Relaxed surfaces of CsSc3Te4 (R-3m)

Miller indices refer to the conventional cell with roughly a = 4.2 Å, c = 47.7 Å. A slab's termination, or an adsorbate's site, needn't be the most stable one. Unless it was free, the lattice is the bulk crystal's, which may come from another functional.

A (0001) slab (2 Cs, 6 Sc and 8 Te atoms), relaxed in r2SCAN:
16
Lattice="4.2476 0 0 0 7.3571 0 0 0 32.0076" pbc="T T F"
Cs 0 0.037 8.426
Te 0 4.867 11.001
Te 2.124 1.261 11.051
Sc 0 2.473 12.639
Sc 2.124 6.106 12.58
Te 2.124 3.684 14.344
Te 0 7.351 14.324
Sc 2.124 1.226 16.004
Sc 0 4.905 16.004
Te 0 2.459 17.683
Te 2.124 6.126 17.663
Sc 2.124 3.704 19.428
Sc 0 7.337 19.368
Te 2.124 1.192 20.956
Te 0 4.942 21.006
Cs 0 2.416 23.581

A (0001) slab with Sc3Te4 beyond the crystal's formula (1 Cs, 6 Sc and 8 Te atoms), relaxed in r2SCAN:
15
Lattice="4.2476 0 0 -2.1238 3.6785 0 0 0 41.9435" pbc="T T F"
Te 0 0 8.147
Sc 2.124 1.226 9.614
Te 0 2.452 11.489
Sc 0 0 13.215
Te 2.124 1.226 14.841
Sc 0 2.452 16.53
Te 0 0 18.132
Cs 2.124 1.226 20.972
Te 0 2.452 23.812
Sc 0 0 25.414
Te 2.124 1.226 27.102
Sc 0 2.452 28.728
Te 0 0 30.454
Sc 2.124 1.226 32.329
Te 0 2.452 33.796
